Relaxed structures from a DFT study of these cases:
- W (Im-3m)
- pseudomorphic W on Pt(111)

They can include metastable forms and reference structures, such as a clean host or a free molecule. Learned potentials proposed many of the starting structures, and made any amorphous part.

Whole layers (Pt8W), relaxed in r2SCAN+rVV10 with the first 2 atoms held:
9
Lattice="2.7759 0 0 1.3879 2.404 0 0 0 37.9" pbc="T T F"
Pt 1.388 0.801 2
Pt 2.776 1.603 4.266
Pt 0.001 0.001 6.52
Pt 1.39 0.802 8.776
Pt 2.778 1.604 11.04
Pt 0.002 0.001 13.314
Pt 1.389 0.802 15.611
Pt 2.775 1.602 17.968
W 4.162 2.403 20.1

Whole layers (Pt8W), relaxed in r2SCAN+rVV10 with the first 2 atoms held:
9
Lattice="2.7759 0 0 1.3879 2.404 0 0 0 37.9" pbc="T T F"
Pt 1.388 0.801 2
Pt 2.776 1.603 4.266
Pt 2.775 0 6.52
Pt 1.387 0.802 8.778
Pt 2.774 1.603 11.043
Pt 2.774 0.001 13.316
Pt 1.385 0.802 15.609
Pt 2.773 1.604 17.963
W 1.386 0.802 20.1

Whole layers (Pt8W), relaxed in PBEsol with the first 2 atoms held:
9
Lattice="2.7707 0 0 1.3854 2.3995 0 0 0 37.8295" pbc="T T F"
Pt 1.385 0.8 1.996
Pt 2.771 1.6 4.259
Pt 0.001 0 6.508
Pt 1.387 0.801 8.761
Pt 2.772 1.601 11.022
Pt 0.002 0.001 13.291
Pt 1.387 0.801 15.581
Pt 2.772 1.6 17.93
W 0.001 0.001 20.061

Whole layers (Pt8W), relaxed in rev-vdW-DF2 with the first 2 atoms held:
9
Lattice="2.7964 0 0 1.3982 2.4218 0 0 0 38.1801" pbc="T T F"
Pt 1.398 0.807 2.015
Pt 2.796 1.615 4.298
Pt 2.796 0 6.57
Pt 1.398 0.807 8.844
Pt 2.796 1.614 11.126
Pt 2.796 0 13.416
Pt 1.398 0.807 15.729
Pt 2.797 1.615 18.102
W 0.001 0.001 20.242

Whole layers (Pt8W), relaxed in RPBE with the first 2 atoms held:
9
Lattice="2.8235 0 0 1.4117 2.4452 0 0 0 38.5496" pbc="T T F"
Pt 1.412 0.815 2.034
Pt 2.823 1.63 4.34
Pt 0.001 0 6.63
Pt 1.413 0.816 8.926
Pt 2.825 1.631 11.229
Pt 0.002 0.001 13.542
Pt 1.415 0.817 15.879
Pt 2.827 1.632 18.282
W 0.004 0.002 20.429

Whole layers (Pt8W2), relaxed in r2SCAN+rVV10 with the first 2 atoms held:
10
Lattice="2.7759 0 0 1.3879 2.404 0 0 0 37.9" pbc="T T F"
Pt 1.388 0.801 2
Pt 2.776 1.603 4.266
Pt 2.775 0.002 6.521
Pt 1.385 0.807 8.778
Pt 2.773 1.611 11.043
Pt 2.774 0.014 13.316
Pt 1.384 0.822 15.607
Pt 2.766 1.632 17.951
W 2.754 0.015 20.141
W 3.293 1.605 22.483

Whole layers (Pt8W2), relaxed in PBEsol with the first 2 atoms held:
10
Lattice="2.7707 0 0 1.3854 2.3995 0 0 0 37.8295" pbc="T T F"
Pt 1.385 0.8 1.996
Pt 2.771 1.6 4.259
Pt 2.771 0.001 6.508
Pt 1.386 0.802 8.761
Pt 2.771 1.603 11.022
Pt 2.771 0.002 13.29
Pt 1.384 0.801 15.573
Pt 2.768 1.593 17.912
W 2.768 0.008 20.093
W 2.872 1.236 22.45

Whole layers (Pt8W2), relaxed in rev-vdW-DF2 with the first 2 atoms held:
10
Lattice="2.7964 0 0 1.3982 2.4218 0 0 0 38.1801" pbc="T T F"
Pt 1.398 0.807 2.015
Pt 2.796 1.615 4.298
Pt 2.796 0.001 6.568
Pt 1.397 0.808 8.842
Pt 2.795 1.615 11.124
Pt 4.191 2.419 13.413
Pt 1.391 0.802 15.719
Pt 2.785 1.605 18.08
W 2.789 0.01 20.276
W 3.02 1.184 22.626

Whole layers (Pt8W2), relaxed in RPBE with the first 2 atoms held:
10
Lattice="2.8235 0 0 1.4117 2.4452 0 0 0 38.5496" pbc="T T F"
Pt 1.412 0.815 2.034
Pt 2.823 1.63 4.34
Pt 1.414 2.445 6.631
Pt 1.416 0.814 8.927
Pt 2.83 1.627 11.23
Pt 1.419 2.436 13.542
Pt 1.416 0.801 15.871
Pt 2.817 1.615 18.26
W 2.826 0.009 20.472
W 3.177 1.148 22.817

Whole layers (Pt8W2), relaxed in r2SCAN+rVV10 with the first 2 atoms held:
10
Lattice="2.7759 0 0 1.3879 2.404 0 0 0 37.9" pbc="T T F"
Pt 1.388 0.801 2
Pt 2.776 1.603 4.266
Pt 1.388 2.402 6.521
Pt 1.389 0.798 8.778
Pt 2.777 1.598 11.043
Pt 1.388 2.394 13.316
Pt 1.384 0.789 15.606
Pt 2.764 1.591 17.951
W 2.769 0.007 20.14
W 3.056 1.147 22.483

Whole layers (Pt8W3), relaxed in r2SCAN+rVV10 with the first 2 atoms held:
11
Lattice="2.7759 0 0 1.3879 2.404 0 0 0 37.9" pbc="T T F"
Pt 1.388 0.801 2
Pt 2.776 1.603 4.266
Pt 1.389 2.403 6.521
Pt 1.389 0.798 8.779
Pt 2.779 1.597 11.044
Pt 1.394 2.393 13.319
Pt 1.394 0.788 15.612
Pt 2.787 1.587 17.965
W 0.004 0 20.14
W 3.071 1.324 22.557
W 1.911 1.398 24.865

Whole layers (Pt8W3), relaxed in r2SCAN+rVV10 with the first 2 atoms held:
11
Lattice="2.7759 0 0 1.3879 2.404 0 0 0 37.9" pbc="T T F"
Pt 1.388 0.801 2
Pt 2.776 1.603 4.266
Pt 1.387 2.4 6.521
Pt 1.387 0.793 8.778
Pt 2.775 1.591 11.042
Pt 1.389 2.389 13.316
Pt 1.388 0.785 15.609
Pt 2.776 1.579 17.962
W 4.147 2.379 20.137
W 3.137 1.465 22.554
W 1.105 0.029 24.862

Whole layers (Pt8W3), relaxed in PBEsol with the first 2 atoms held:
11
Lattice="2.7707 0 0 1.3854 2.3995 0 0 0 37.8295" pbc="T T F"
Pt 1.385 0.8 1.996
Pt 2.771 1.6 4.259
Pt 1.387 2.398 6.508
Pt 1.389 0.796 8.761
Pt 2.775 1.593 11.021
Pt 1.393 2.387 13.29
Pt 1.394 0.786 15.575
Pt 2.787 1.585 17.921
W 0.011 0 20.093
W 3.04 1.352 22.505
W 1.866 1.438 24.81

Whole layers (Pt8W3), relaxed in rev-vdW-DF2 with the first 2 atoms held:
11
Lattice="2.7964 0 0 1.3982 2.4218 0 0 0 38.1801" pbc="T T F"
Pt 1.398 0.807 2.015
Pt 2.796 1.615 4.298
Pt 1.398 2.42 6.568
Pt 1.396 0.804 8.841
Pt 2.793 1.609 11.122
Pt 1.396 2.411 13.412
Pt 1.395 0.795 15.72
Pt 2.798 1.603 18.09
W 2.792 0.004 20.271
W 3.062 1.346 22.689
W 1.89 1.432 24.996

Whole layers (Pt8W3), relaxed in RPBE with the first 2 atoms held:
11
Lattice="2.8235 0 0 1.4117 2.4452 0 0 0 38.5496" pbc="T T F"
Pt 1.412 0.815 2.034
Pt 2.823 1.63 4.34
Pt 2.823 0 6.631
Pt 1.409 0.815 8.927
Pt 2.819 1.629 11.23
Pt 4.23 2.442 13.543
Pt 1.403 0.813 15.875
Pt 2.818 1.632 18.274
W 2.812 0.017 20.467
W 3.074 1.393 22.904
W 1.881 1.454 25.21

Whole layers (Pt8W), relaxed in r2SCAN+rVV10 with the first 2 atoms held:
9
Lattice="2.7759 0 0 1.3879 2.404 0 0 0 37.9" pbc="T T F"
Pt 1.388 0.801 2
Pt 2.776 1.603 4.266
Pt 4.161 2.402 6.521
Pt 1.382 0.798 8.78
Pt 2.767 1.598 11.055
Pt 4.153 2.398 13.351
Pt 1.374 0.793 15.696
W 2.762 1.595 17.885
Pt 4.15 2.396 20.087

Whole layers (Pt8W), relaxed in r2SCAN+rVV10 with the first 2 atoms held:
9
Lattice="2.7759 0 0 1.3879 2.404 0 0 0 37.9" pbc="T T F"
Pt 1.388 0.801 2
Pt 2.776 1.603 4.266
Pt 4.163 2.404 6.52
Pt 1.386 0.801 8.777
Pt 2.772 1.602 11.051
Pt 4.159 2.403 13.347
Pt 1.381 0.801 15.698
W 2.769 1.602 17.86
Pt 1.381 0.801 20.027

Whole layers (Pt8W), relaxed in PBEsol with the first 2 atoms held:
9
Lattice="2.7707 0 0 1.3854 2.3995 0 0 0 37.8295" pbc="T T F"
Pt 1.385 0.8 1.996
Pt 2.771 1.6 4.259
Pt 0.003 0 6.508
Pt 1.391 0.8 8.761
Pt 2.779 1.6 11.03
Pt 0.01 0 13.318
Pt 1.396 0.8 15.663
W 2.78 1.6 17.822
Pt 1.396 0.8 19.984

Whole layers (Pt8W), relaxed in rev-vdW-DF2 with the first 2 atoms held:
9
Lattice="2.7964 0 0 1.3982 2.4218 0 0 0 38.1801" pbc="T T F"
Pt 1.398 0.807 2.015
Pt 2.796 1.615 4.298
Pt 2.796 0 6.568
Pt 1.397 0.807 8.842
Pt 2.794 1.615 11.132
Pt 2.793 0 13.444
Pt 1.393 0.807 15.812
W 2.791 1.614 17.979
Pt 1.393 0.807 20.151

Whole layers (Pt8W), relaxed in RPBE with the first 2 atoms held:
9
Lattice="2.8235 0 0 1.4117 2.4452 0 0 0 38.5496" pbc="T T F"
Pt 1.412 0.815 2.034
Pt 2.823 1.63 4.34
Pt 2.823 0 6.629
Pt 1.41 0.815 8.922
Pt 2.821 1.63 11.233
Pt 4.232 2.445 13.567
Pt 1.408 0.815 15.963
W 2.82 1.63 18.143
Pt 1.408 0.815 20.329
